Relaxed structures from a DFT study of these cases:
- a 2-atom Al cluster on TiN(111), with a full layer of O in the places of the next N
- a single Al adatom on TiN(111), with a full layer of O in the places of the next N
- a 3-atom Al cluster on TiN(111), with a full layer of O in the places of the next N
- a 4-atom Al cluster on TiN(111), with a full layer of O in the places of the next N
- a 5-atom Al cluster on TiN(111), with a full layer of O in the places of the next N
- a 6-atom Al cluster on TiN(111), with a full layer of O in the places of the next N

They can include metastable forms and reference structures, such as a clean host or a free molecule. Learned potentials proposed many of the starting structures, and made any amorphous part.

A slab (AlN36O24Ti48, net moment 0.9 μB), relaxed in r2SCAN+rVV10 with the first 48 atoms held:
109
Lattice="10.3475 0 0 -5.1737 8.9612 0 0 0 27.7" pbc="T T F"
O 1.725 0 2
O 6.898 0 2
O -0.862 1.494 2
O 4.311 1.494 2
O 1.725 2.987 2
O 6.898 2.987 2
O -0.862 4.481 2
O 4.311 4.481 2
O -3.449 5.974 2
O 1.725 5.974 2
O -0.862 7.468 2
O 4.311 7.468 2
Ti 3.449 0 2.95
Ti 8.623 0 2.95
Ti 0.862 1.494 2.95
Ti 6.036 1.494 2.95
Ti -1.725 2.987 2.95
Ti 3.449 2.987 2.95
Ti 0.862 4.481 2.95
Ti 6.036 4.481 2.95
Ti -1.725 5.974 2.95
Ti 3.449 5.974 2.95
Ti -4.312 7.468 2.95
Ti 0.862 7.468 2.95
N 0 0 4.17
N 5.174 0 4.17
N 2.587 1.494 4.17
N 7.761 1.494 4.17
N 0 2.987 4.17
N 5.174 2.987 4.17
N -2.587 4.481 4.17
N 2.587 4.481 4.17
N 0 5.974 4.17
N 5.174 5.974 4.17
N -2.587 7.468 4.17
N 2.587 7.468 4.17
Ti 1.725 0 5.389
Ti 6.898 0 5.389
Ti -0.862 1.494 5.389
Ti 4.311 1.494 5.389
Ti 1.725 2.987 5.389
Ti 6.898 2.987 5.389
Ti -0.862 4.481 5.389
Ti 4.311 4.481 5.389
Ti -3.449 5.974 5.389
Ti 1.725 5.974 5.389
Ti -0.862 7.468 5.389
Ti 4.311 7.468 5.389
N 3.455 0 6.614
N 8.62 0.004 6.604
N 0.863 1.495 6.609
N 6.033 1.499 6.614
N -1.728 2.992 6.614
N 3.446 2.983 6.614
N 0.86 4.476 6.614
N 6.037 4.479 6.609
N -1.719 5.975 6.614
N 3.447 5.97 6.604
N -4.306 7.468 6.604
N 0.861 7.468 6.609
Ti 2.578 1.483 7.834
Ti 7.764 1.486 7.83
Ti -0.005 2.975 7.834
Ti 5.169 2.999 7.834
Ti 2.591 4.488 7.831
Ti 7.752 4.49 7.835
Ti 0.012 5.976 7.835
Ti 5.173 5.975 7.806
Ti -2.595 7.467 7.83
Ti 2.588 7.468 7.806
Ti 0.012 8.959 7.835
Ti 5.173 8.96 7.804
N 4.312 7.468 9.02
N 1.734 0.013 9.054
N 6.883 0.002 9.054
N -0.856 1.508 9.054
N 4.311 1.494 9.077
N 1.718 2.976 9.078
N 6.892 2.998 9.078
N -0.862 4.481 9.077
N 4.318 4.466 9.054
N -3.44 5.962 9.054
N 1.709 5.973 9.054
N -0.85 7.468 9.078
Ti 8.595 0.049 10.168
Ti 3.421 5.926 10.169
Ti -4.256 7.468 10.168
Ti 0.854 1.48 10.302
Ti 6.033 1.516 10.324
Ti 3.433 2.973 10.324
Ti 8.606 3.004 10.326
Ti 0.859 4.46 10.323
Ti 6.027 4.496 10.301
Ti -1.703 5.983 10.324
Ti 0.881 7.468 10.301
Ti -1.701 8.954 10.326
O 5.192 0.003 11.248
O 2.58 1.476 11.248
O 7.763 1.491 11.236
O -0.012 2.972 11.248
O 5.162 3.002 11.248
O -2.593 4.498 11.248
O 2.588 4.483 11.236
O 0.018 5.971 11.248
O -2.591 7.468 11.236
O 5.091 6.117 11.387
O 2.752 7.468 11.387
O 5.091 8.819 11.387
Al 4.312 7.468 12.395

A slab (AlN36O24Ti48, net moment 0.9 μB), relaxed in RPBE with the first 48 atoms held:
109
Lattice="10.3475 0 0 -5.1737 8.9612 0 0 0 27.7" pbc="T T F"
O 1.725 0 2
O 6.898 0 2
O -0.862 1.494 2
O 4.311 1.494 2
O 1.725 2.987 2
O 6.898 2.987 2
O -0.862 4.481 2
O 4.311 4.481 2
O -3.449 5.974 2
O 1.725 5.974 2
O -0.862 7.468 2
O 4.311 7.468 2
Ti 3.449 0 2.95
Ti 8.623 0 2.95
Ti 0.862 1.494 2.95
Ti 6.036 1.494 2.95
Ti -1.725 2.987 2.95
Ti 3.449 2.987 2.95
Ti 0.862 4.481 2.95
Ti 6.036 4.481 2.95
Ti -1.725 5.974 2.95
Ti 3.449 5.974 2.95
Ti -4.312 7.468 2.95
Ti 0.862 7.468 2.95
N 0 0 4.17
N 5.174 0 4.17
N 2.587 1.494 4.17
N 7.761 1.494 4.17
N 0 2.987 4.17
N 5.174 2.987 4.17
N -2.587 4.481 4.17
N 2.587 4.481 4.17
N 0 5.974 4.17
N 5.174 5.974 4.17
N -2.587 7.468 4.17
N 2.587 7.468 4.17
Ti 1.725 0 5.389
Ti 6.898 0 5.389
Ti -0.862 1.494 5.389
Ti 4.311 1.494 5.389
Ti 1.725 2.987 5.389
Ti 6.898 2.987 5.389
Ti -0.862 4.481 5.389
Ti 4.311 4.481 5.389
Ti -3.449 5.974 5.389
Ti 1.725 5.974 5.389
Ti -0.862 7.468 5.389
Ti 4.311 7.468 5.389
N 3.454 -0.001 6.646
N 8.62 0.004 6.637
N 0.863 1.494 6.641
N 6.034 1.498 6.646
N -1.728 2.991 6.646
N 3.446 2.983 6.646
N 0.861 4.476 6.646
N 6.036 4.48 6.641
N -1.72 5.975 6.646
N 3.447 5.97 6.637
N -4.307 7.468 6.637
N 0.862 7.468 6.641
Ti 2.58 1.484 7.887
Ti 7.764 1.488 7.884
Ti -0.005 2.977 7.887
Ti 5.169 2.997 7.887
Ti 2.59 4.486 7.884
Ti 7.754 4.49 7.888
Ti 0.011 5.975 7.887
Ti 5.172 5.977 7.863
Ti -2.594 7.468 7.884
Ti 2.59 7.468 7.863
Ti 0.011 8.96 7.888
Ti 5.172 8.958 7.862
N 1.734 0.013 9.127
N 6.883 0.003 9.127
N -0.857 1.508 9.127
N 4.311 1.494 9.149
N -0.862 4.481 9.149
N 4.317 4.466 9.127
N -3.439 5.962 9.127
N 1.709 5.972 9.127
N 4.311 7.468 9.098
N 1.718 2.976 9.15
N 6.892 2.998 9.15
N -0.85 7.468 9.15
Ti 8.6 0.041 10.263
Ti 3.426 5.934 10.263
Ti -4.265 7.468 10.263
Ti 0.858 1.486 10.39
Ti 6.034 1.512 10.415
Ti 3.436 2.977 10.415
Ti 8.609 2.999 10.416
Ti 0.86 4.464 10.415
Ti 6.031 4.489 10.39
Ti -1.708 5.982 10.415
Ti 0.872 7.468 10.389
Ti -1.707 8.955 10.416
O 5.19 0.002 11.374
O 2.579 1.479 11.374
O 7.762 1.492 11.36
O -0.009 2.973 11.374
O 5.165 3.001 11.374
O -2.594 4.495 11.374
O 2.588 4.483 11.36
O 0.016 5.973 11.374
O -2.59 7.468 11.36
O 5.097 6.107 11.52
O 2.74 7.468 11.52
O 5.098 8.829 11.52
Al 4.312 7.468 12.551

A slab (AlN36O24Ti48, net moment 0.8 μB), relaxed in PBEsol with the first 48 atoms held:
109
Lattice="10.3475 0 0 -5.1737 8.9612 0 0 0 27.7" pbc="T T F"
O 1.725 0 2
O 6.898 0 2
O -0.862 1.494 2
O 4.311 1.494 2
O 1.725 2.987 2
O 6.898 2.987 2
O -0.862 4.481 2
O 4.311 4.481 2
O -3.449 5.974 2
O 1.725 5.974 2
O -0.862 7.468 2
O 4.311 7.468 2
Ti 3.449 0 2.95
Ti 8.623 0 2.95
Ti 0.862 1.494 2.95
Ti 6.036 1.494 2.95
Ti -1.725 2.987 2.95
Ti 3.449 2.987 2.95
Ti 0.862 4.481 2.95
Ti 6.036 4.481 2.95
Ti -1.725 5.974 2.95
Ti 3.449 5.974 2.95
Ti -4.312 7.468 2.95
Ti 0.862 7.468 2.95
N 0 0 4.17
N 5.174 0 4.17
N 2.587 1.494 4.17
N 7.761 1.494 4.17
N 0 2.987 4.17
N 5.174 2.987 4.17
N -2.587 4.481 4.17
N 2.587 4.481 4.17
N 0 5.974 4.17
N 5.174 5.974 4.17
N -2.587 7.468 4.17
N 2.587 7.468 4.17
Ti 1.725 0 5.389
Ti 6.898 0 5.389
Ti -0.862 1.494 5.389
Ti 4.311 1.494 5.389
Ti 1.725 2.987 5.389
Ti 6.898 2.987 5.389
Ti -0.862 4.481 5.389
Ti 4.311 4.481 5.389
Ti -3.449 5.974 5.389
Ti 1.725 5.974 5.389
Ti -0.862 7.468 5.389
Ti 4.311 7.468 5.389
N 3.454 -0.001 6.599
N 8.621 0.004 6.592
N 0.863 1.494 6.595
N 6.034 1.498 6.599
N -1.728 2.991 6.599
N 3.446 2.984 6.599
N 0.861 4.476 6.599
N 6.036 4.481 6.595
N -1.72 5.975 6.599
N 3.447 5.971 6.592
N -4.307 7.468 6.592
N 0.862 7.468 6.595
Ti 2.58 1.485 7.81
Ti 7.762 1.49 7.806
Ti -0.004 2.977 7.81
Ti 5.17 2.997 7.81
Ti 2.589 4.484 7.806
Ti 7.754 4.489 7.81
Ti 0.01 5.976 7.81
Ti 5.173 5.976 7.789
Ti -2.59 7.468 7.805
Ti 2.588 7.468 7.789
Ti 0.011 8.96 7.81
Ti 5.173 8.96 7.788
N 1.735 0.013 9.02
N 6.882 0.003 9.02
N -0.856 1.509 9.02
N 4.312 1.494 9.039
N 1.718 2.975 9.042
N 6.891 2.999 9.042
N -0.862 4.481 9.039
N 4.318 4.466 9.02
N -3.439 5.962 9.02
N 1.708 5.972 9.02
N -0.849 7.468 9.042
N 4.311 7.468 8.993
Ti 8.597 0.046 10.129
Ti 3.423 5.928 10.129
Ti -4.258 7.468 10.129
Ti 0.86 1.49 10.253
Ti 6.034 1.51 10.274
Ti 3.437 2.977 10.274
Ti 8.611 2.998 10.274
Ti 0.86 4.466 10.274
Ti 6.034 4.485 10.253
Ti -1.709 5.98 10.274
Ti 0.867 7.468 10.252
Ti -1.709 8.956 10.274
O 5.188 0.002 11.203
O 2.581 1.48 11.203
O 7.763 1.49 11.193
O -0.009 2.975 11.203
O 5.165 2.999 11.203
O -2.593 4.494 11.203
O 2.589 4.484 11.193
O 0.014 5.973 11.203
O -2.591 7.468 11.193
O 5.095 6.111 11.346
O 2.744 7.468 11.346
O 5.095 8.825 11.346
Al 4.312 7.468 12.348

A slab (Al2N36O24Ti48), relaxed in r2SCAN+rVV10 with the first 48 atoms held:
110
Lattice="10.3475 0 0 -5.1737 8.9612 0 0 0 27.7" pbc="T T F"
O 1.725 0 2
O 6.898 0 2
O -0.862 1.494 2
O 4.311 1.494 2
O 1.725 2.987 2
O 6.898 2.987 2
O -0.862 4.481 2
O 4.311 4.481 2
O -3.449 5.974 2
O 1.725 5.974 2
O -0.862 7.468 2
O 4.311 7.468 2
Ti 3.449 0 2.95
Ti 8.623 0 2.95
Ti 0.862 1.494 2.95
Ti 6.036 1.494 2.95
Ti -1.725 2.987 2.95
Ti 3.449 2.987 2.95
Ti 0.862 4.481 2.95
Ti 6.036 4.481 2.95
Ti -1.725 5.974 2.95
Ti 3.449 5.974 2.95
Ti -4.312 7.468 2.95
Ti 0.862 7.468 2.95
N 0 0 4.17
N 5.174 0 4.17
N 2.587 1.494 4.17
N 7.761 1.494 4.17
N 0 2.987 4.17
N 5.174 2.987 4.17
N -2.587 4.481 4.17
N 2.587 4.481 4.17
N 0 5.974 4.17
N 5.174 5.974 4.17
N -2.587 7.468 4.17
N 2.587 7.468 4.17
Ti 1.725 0 5.389
Ti 6.898 0 5.389
Ti -0.862 1.494 5.389
Ti 4.311 1.494 5.389
Ti 1.725 2.987 5.389
Ti 6.898 2.987 5.389
Ti -0.862 4.481 5.389
Ti 4.311 4.481 5.389
Ti -3.449 5.974 5.389
Ti 1.725 5.974 5.389
Ti -0.862 7.468 5.389
Ti 4.311 7.468 5.389
N 0.858 1.489 6.607
N 6.047 1.495 6.614
N -1.721 2.987 6.615
N 3.452 2.993 6.606
N 0.858 4.491 6.614
N 6.045 4.483 6.615
N -1.727 5.97 6.615
N 3.446 5.983 6.615
N 0.86 7.471 6.615
N 6.031 7.46 6.617
N -1.727 8.955 6.607
N 3.447 8.956 6.615
Ti 0.002 0.001 7.833
Ti 5.167 0.013 7.822
Ti 2.588 1.495 7.803
Ti 0.014 2.987 7.822
Ti 5.171 2.99 7.82
Ti 2.591 4.479 7.82
Ti -2.587 7.47 7.833
Ti 7.781 1.495 7.864
Ti -2.579 4.47 7.857
Ti -0.009 5.993 7.864
Ti 5.16 5.951 7.851
Ti 2.573 7.469 7.857
N 4.315 1.485 9.03
N 1.715 2.986 9.03
N 9.48 1.484 9.068
N 6.913 2.999 9.071
N -0.878 4.48 9.072
N 4.327 4.509 9.051
N 1.727 5.993 9.071
N 6.896 5.964 9.09
N -0.868 7.458 9.068
N 4.304 7.461 9.09
N 1.732 8.947 9.072
N -3.455 8.951 9.056
Ti 3.473 3.029 10.078
Ti 0.801 1.455 10.18
Ti 6.105 1.492 10.199
Ti 0.827 4.54 10.199
Ti -1.727 8.889 10.181
Ti 8.624 2.979 10.304
Ti 6.051 4.474 10.316
Ti -1.739 5.965 10.35
Ti 3.436 5.984 10.316
Ti 6.019 7.439 10.337
Ti 0.855 7.465 10.304
Ti 3.448 8.944 10.35
O 0.019 0.001 11.254
O 7.767 1.486 11.264
O -2.58 4.472 11.277
O -0.01 5.976 11.264
O 5.161 5.952 11.263
O -2.595 7.485 11.254
O 2.575 7.47 11.277
O 5.099 2.874 11.387
O 2.526 4.359 11.387
O 5.04 0.21 11.457
O 2.67 1.637 11.483
O 0.249 2.976 11.457
Al 4.323 1.586 12.438
Al 1.799 3.043 12.438

A slab (Al2N36O24Ti48), relaxed in r2SCAN+rVV10 with the first 48 atoms held:
110
Lattice="10.3475 0 0 -5.1737 8.9612 0 0 0 27.7" pbc="T T F"
O 1.725 0 2
O 6.898 0 2
O -0.862 1.494 2
O 4.311 1.494 2
O 1.725 2.987 2
O 6.898 2.987 2
O -0.862 4.481 2
O 4.311 4.481 2
O -3.449 5.974 2
O 1.725 5.974 2
O -0.862 7.468 2
O 4.311 7.468 2
Ti 3.449 0 2.95
Ti 8.623 0 2.95
Ti 0.862 1.494 2.95
Ti 6.036 1.494 2.95
Ti -1.725 2.987 2.95
Ti 3.449 2.987 2.95
Ti 0.862 4.481 2.95
Ti 6.036 4.481 2.95
Ti -1.725 5.974 2.95
Ti 3.449 5.974 2.95
Ti -4.312 7.468 2.95
Ti 0.862 7.468 2.95
N 0 0 4.17
N 5.174 0 4.17
N 2.587 1.494 4.17
N 7.761 1.494 4.17
N 0 2.987 4.17
N 5.174 2.987 4.17
N -2.587 4.481 4.17
N 2.587 4.481 4.17
N 0 5.974 4.17
N 5.174 5.974 4.17
N -2.587 7.468 4.17
N 2.587 7.468 4.17
Ti 1.725 0 5.389
Ti 6.898 0 5.389
Ti -0.862 1.494 5.389
Ti 4.311 1.494 5.389
Ti 1.725 2.987 5.389
Ti 6.898 2.987 5.389
Ti -0.862 4.481 5.389
Ti 4.311 4.481 5.389
Ti -3.449 5.974 5.389
Ti 1.725 5.974 5.389
Ti -0.862 7.468 5.389
Ti 4.311 7.468 5.389
N 3.447 0 6.609
N 8.627 0 6.607
N 0.868 1.494 6.613
N 6.034 1.497 6.607
N -1.723 2.989 6.609
N 3.446 2.992 6.613
N 0.86 4.476 6.613
N 6.033 4.485 6.613
N -1.728 5.97 6.613
N 3.451 5.972 6.609
N -4.306 7.467 6.613
N 0.86 7.464 6.606
Ti 5.173 -0.001 7.808
Ti 10.343 -0.001 7.831
Ti 2.598 1.492 7.834
Ti 7.761 1.493 7.807
Ti -0.007 2.978 7.834
Ti 5.175 2.983 7.83
Ti 2.582 4.491 7.834
Ti 7.756 4.469 7.833
Ti 0.002 5.977 7.831
Ti 5.167 5.983 7.834
Ti -2.576 7.469 7.834
Ti 2.587 7.467 7.808
N 6.898 0 9.017
N 1.736 0 9.077
N -0.852 1.506 9.053
N 4.295 1.497 9.054
N 1.725 2.987 9.077
N 6.904 3.003 9.053
N -0.868 4.471 9.077
N 4.306 4.49 9.078
N -3.449 5.973 9.077
N 1.73 5.958 9.054
N -0.879 7.464 9.054
N 4.322 7.455 9.054
Ti 8.675 0.001 10.168
Ti 6.01 1.539 10.167
Ti 0.836 7.423 10.168
Ti 3.463 0 10.294
Ti 0.882 1.489 10.323
Ti 3.447 3.006 10.323
Ti 8.617 2.977 10.294
Ti 0.85 4.47 10.322
Ti 6.022 4.495 10.324
Ti -1.728 5.957 10.321
Ti 3.442 5.988 10.294
Ti -4.293 7.475 10.322
O 10.343 0 11.239
O 5.177 2.982 11.242
O 0.002 5.978 11.242
O 2.605 1.496 11.252
O -0.007 2.97 11.252
O 2.576 4.494 11.253
O 7.749 4.465 11.252
O 5.167 5.99 11.252
O -2.569 7.465 11.252
O 5.337 0.001 11.374
O 7.678 1.353 11.375
O 2.505 7.61 11.377
Al 6.898 0.001 12.414
Al 6.667 0.049 15.177

A slab (Al2N36O24Ti48), relaxed in RPBE with the first 48 atoms held:
110
Lattice="10.3475 0 0 -5.1737 8.9612 0 0 0 27.7" pbc="T T F"
O 1.725 0 2
O 6.898 0 2
O -0.862 1.494 2
O 4.311 1.494 2
O 1.725 2.987 2
O 6.898 2.987 2
O -0.862 4.481 2
O 4.311 4.481 2
O -3.449 5.974 2
O 1.725 5.974 2
O -0.862 7.468 2
O 4.311 7.468 2
Ti 3.449 0 2.95
Ti 8.623 0 2.95
Ti 0.862 1.494 2.95
Ti 6.036 1.494 2.95
Ti -1.725 2.987 2.95
Ti 3.449 2.987 2.95
Ti 0.862 4.481 2.95
Ti 6.036 4.481 2.95
Ti -1.725 5.974 2.95
Ti 3.449 5.974 2.95
Ti -4.312 7.468 2.95
Ti 0.862 7.468 2.95
N 0 0 4.17
N 5.174 0 4.17
N 2.587 1.494 4.17
N 7.761 1.494 4.17
N 0 2.987 4.17
N 5.174 2.987 4.17
N -2.587 4.481 4.17
N 2.587 4.481 4.17
N 0 5.974 4.17
N 5.174 5.974 4.17
N -2.587 7.468 4.17
N 2.587 7.468 4.17
Ti 1.725 0 5.389
Ti 6.898 0 5.389
Ti -0.862 1.494 5.389
Ti 4.311 1.494 5.389
Ti 1.725 2.987 5.389
Ti 6.898 2.987 5.389
Ti -0.862 4.481 5.389
Ti 4.311 4.481 5.389
Ti -3.449 5.974 5.389
Ti 1.725 5.974 5.389
Ti -0.862 7.468 5.389
Ti 4.311 7.468 5.389
N 0.859 1.49 6.64
N 6.046 1.494 6.647
N -1.722 2.986 6.649
N 3.452 2.993 6.638
N 0.858 4.49 6.647
N 6.045 4.482 6.646
N -1.726 5.971 6.647
N 3.446 5.983 6.646
N 0.86 7.47 6.649
N 6.033 7.463 6.65
N -1.726 8.956 6.64
N 3.447 8.958 6.647
Ti 0 0 7.885
Ti 5.171 0.011 7.873
Ti 2.587 1.494 7.865
Ti 7.781 1.492 7.919
Ti 0.011 2.99 7.873
Ti 5.175 2.99 7.872
Ti -2.576 4.474 7.905
Ti 2.588 4.482 7.872
Ti -0.011 5.991 7.919
Ti 5.162 5.953 7.899
Ti -2.587 7.468 7.885
Ti 2.576 7.474 7.905
N 4.319 1.485 9.101
N 9.479 1.486 9.144
N 1.713 2.99 9.101
N 6.912 2.994 9.147
N 4.328 4.51 9.12
N 1.724 5.989 9.147
N -0.866 7.459 9.144
N -3.452 8.956 9.133
N -0.877 4.48 9.15
N 6.897 5.963 9.162
N 4.303 7.462 9.162
N 1.731 8.948 9.15
Ti 3.471 3.026 10.169
Ti 0.805 1.469 10.283
Ti 6.072 1.486 10.313
Ti 0.837 4.508 10.313
Ti -1.717 8.899 10.283
Ti 8.609 2.98 10.39
Ti 6.048 4.482 10.406
Ti -1.729 5.963 10.446
Ti 3.444 5.986 10.406
Ti 0.863 7.452 10.39
Ti 6.029 7.455 10.421
Ti 3.442 8.952 10.446
O 0.014 0.002 11.377
O 7.764 1.489 11.388
O 7.764 4.471 11.403
O -0.006 5.974 11.388
O 5.165 5.959 11.383
O -2.593 7.481 11.377
O 2.577 7.466 11.403
O 2.643 1.591 11.523
O 5.104 2.899 11.511
O 2.545 4.376 11.511
O 5.023 0.231 11.625
O 0.276 2.972 11.625
Al 4.261 1.642 12.623
Al 1.878 3.018 12.623

A slab (Al2N36O24Ti48), relaxed in PBEsol with the first 48 atoms held:
110
Lattice="10.3475 0 0 -5.1737 8.9612 0 0 0 27.7" pbc="T T F"
O 1.725 0 2
O 6.898 0 2
O -0.862 1.494 2
O 4.311 1.494 2
O 1.725 2.987 2
O 6.898 2.987 2
O -0.862 4.481 2
O 4.311 4.481 2
O -3.449 5.974 2
O 1.725 5.974 2
O -0.862 7.468 2
O 4.311 7.468 2
Ti 3.449 0 2.95
Ti 8.623 0 2.95
Ti 0.862 1.494 2.95
Ti 6.036 1.494 2.95
Ti -1.725 2.987 2.95
Ti 3.449 2.987 2.95
Ti 0.862 4.481 2.95
Ti 6.036 4.481 2.95
Ti -1.725 5.974 2.95
Ti 3.449 5.974 2.95
Ti -4.312 7.468 2.95
Ti 0.862 7.468 2.95
N 0 0 4.17
N 5.174 0 4.17
N 2.587 1.494 4.17
N 7.761 1.494 4.17
N 0 2.987 4.17
N 5.174 2.987 4.17
N -2.587 4.481 4.17
N 2.587 4.481 4.17
N 0 5.974 4.17
N 5.174 5.974 4.17
N -2.587 7.468 4.17
N 2.587 7.468 4.17
Ti 1.725 0 5.389
Ti 6.898 0 5.389
Ti -0.862 1.494 5.389
Ti 4.311 1.494 5.389
Ti 1.725 2.987 5.389
Ti 6.898 2.987 5.389
Ti -0.862 4.481 5.389
Ti 4.311 4.481 5.389
Ti -3.449 5.974 5.389
Ti 1.725 5.974 5.389
Ti -0.862 7.468 5.389
Ti 4.311 7.468 5.389
N 0.858 1.49 6.594
N 6.046 1.494 6.602
N -1.722 2.986 6.603
N 3.453 2.993 6.593
N 0.858 4.489 6.602
N 6.045 4.483 6.6
N -1.726 5.97 6.601
N 3.446 5.984 6.6
N 0.86 7.469 6.603
N 6.033 7.463 6.603
N -1.725 8.956 6.594
N 3.446 8.958 6.601
Ti 5.17 0.008 7.805
Ti 10.345 0.001 7.808
Ti 2.586 1.492 7.785
Ti 7.78 1.492 7.841
Ti 0.008 2.988 7.805
Ti 5.178 2.992 7.798
Ti -2.577 4.474 7.828
Ti 2.589 4.487 7.797
Ti -0.011 5.99 7.841
Ti 5.163 5.955 7.823
Ti -2.585 7.466 7.808
Ti 2.576 7.473 7.828
N 4.319 1.484 8.992
N 9.477 1.487 9.039
N 1.713 2.989 8.992
N 6.912 2.994 9.04
N -0.876 4.479 9.044
N 4.331 4.515 9.011
N 1.724 5.99 9.04
N -0.864 7.457 9.039
N 1.73 8.948 9.044
N -3.453 8.955 9.025
N 6.897 5.963 9.052
N 4.303 7.461 9.052
Ti 3.473 3.028 10.022
Ti 0.805 1.461 10.151
Ti 6.079 1.488 10.181
Ti 0.836 4.515 10.181
Ti -1.724 8.895 10.151
Ti 8.597 2.98 10.25
Ti 6.047 4.486 10.268
Ti -1.729 5.964 10.299
Ti 3.448 5.986 10.268
Ti 0.869 7.442 10.25
Ti 6.028 7.454 10.282
Ti 3.443 8.952 10.299
O 0.014 0.002 11.21
O 7.757 1.489 11.223
O 7.761 4.473 11.232
O -0.003 5.969 11.223
O 5.166 5.962 11.217
O -2.593 7.481 11.21
O 2.58 7.464 11.232
O 2.643 1.591 11.338
O 5.096 2.898 11.337
O 2.548 4.369 11.337
O 5.012 0.248 11.452
O 0.296 2.971 11.452
Al 4.246 1.652 12.413
Al 1.895 3.01 12.413

A slab (Al2N36O24Ti48), relaxed in RPBE with the first 48 atoms held:
110
Lattice="10.3475 0 0 -5.1737 8.9612 0 0 0 27.7" pbc="T T F"
O 1.725 0 2
O 6.898 0 2
O -0.862 1.494 2
O 4.311 1.494 2
O 1.725 2.987 2
O 6.898 2.987 2
O -0.862 4.481 2
O 4.311 4.481 2
O -3.449 5.974 2
O 1.725 5.974 2
O -0.862 7.468 2
O 4.311 7.468 2
Ti 3.449 0 2.95
Ti 8.623 0 2.95
Ti 0.862 1.494 2.95
Ti 6.036 1.494 2.95
Ti -1.725 2.987 2.95
Ti 3.449 2.987 2.95
Ti 0.862 4.481 2.95
Ti 6.036 4.481 2.95
Ti -1.725 5.974 2.95
Ti 3.449 5.974 2.95
Ti -4.312 7.468 2.95
Ti 0.862 7.468 2.95
N 0 0 4.17
N 5.174 0 4.17
N 2.587 1.494 4.17
N 7.761 1.494 4.17
N 0 2.987 4.17
N 5.174 2.987 4.17
N -2.587 4.481 4.17
N 2.587 4.481 4.17
N 0 5.974 4.17
N 5.174 5.974 4.17
N -2.587 7.468 4.17
N 2.587 7.468 4.17
Ti 1.725 0 5.389
Ti 6.898 0 5.389
Ti -0.862 1.494 5.389
Ti 4.311 1.494 5.389
Ti 1.725 2.987 5.389
Ti 6.898 2.987 5.389
Ti -0.862 4.481 5.389
Ti 4.311 4.481 5.389
Ti -3.449 5.974 5.389
Ti 1.725 5.974 5.389
Ti -0.862 7.468 5.389
Ti 4.311 7.468 5.389
N 3.449 0 6.641
N 8.628 0 6.636
N 0.867 1.493 6.645
N 6.033 1.498 6.636
N -1.724 2.987 6.641
N 3.447 2.992 6.645
N 0.859 4.477 6.645
N 6.033 4.485 6.645
N -1.727 5.97 6.646
N 3.449 5.974 6.641
N -4.307 7.468 6.645
N 0.859 7.463 6.636
Ti 5.177 0 7.862
Ti 10.343 0 7.885
Ti 2.599 1.492 7.888
Ti 7.759 1.491 7.861
Ti -0.008 2.977 7.888
Ti 5.176 2.984 7.884
Ti 2.581 4.491 7.888
Ti 7.755 4.469 7.888
Ti 0.002 5.977 7.886
Ti 5.166 5.984 7.888
Ti -2.575 7.469 7.888
Ti 2.585 7.47 7.863
N 6.899 0 9.097
N -0.854 1.504 9.128
N 4.298 1.496 9.127
N 1.724 2.987 9.149
N 6.903 3 9.127
N -3.45 5.974 9.149
N 1.73 5.962 9.128
N -0.876 7.466 9.127
N 4.32 7.458 9.128
N 1.737 0 9.15
N -0.869 4.469 9.15
N 4.305 4.492 9.15
Ti 8.669 0.001 10.268
Ti 6.013 1.534 10.266
Ti 0.839 7.428 10.267
Ti 3.459 0 10.384
Ti 0.879 1.488 10.413
Ti 3.447 3.005 10.413
Ti 8.618 2.98 10.386
Ti 0.85 4.471 10.413
Ti 6.023 4.494 10.414
Ti -1.727 5.959 10.411
Ti 3.444 5.984 10.385
Ti -4.295 7.476 10.413
O 10.343 0 11.368
O 2.603 1.495 11.377
O -0.008 2.972 11.378
O 5.176 2.984 11.365
O 2.578 4.494 11.377
O 7.751 4.467 11.377
O 0.002 5.977 11.365
O 5.167 5.99 11.378
O -2.571 7.467 11.378
O 5.32 0 11.511
O 7.686 1.364 11.513
O 2.512 7.598 11.514
Al 6.896 0.001 12.575
Al 1.806 8.94 15.374
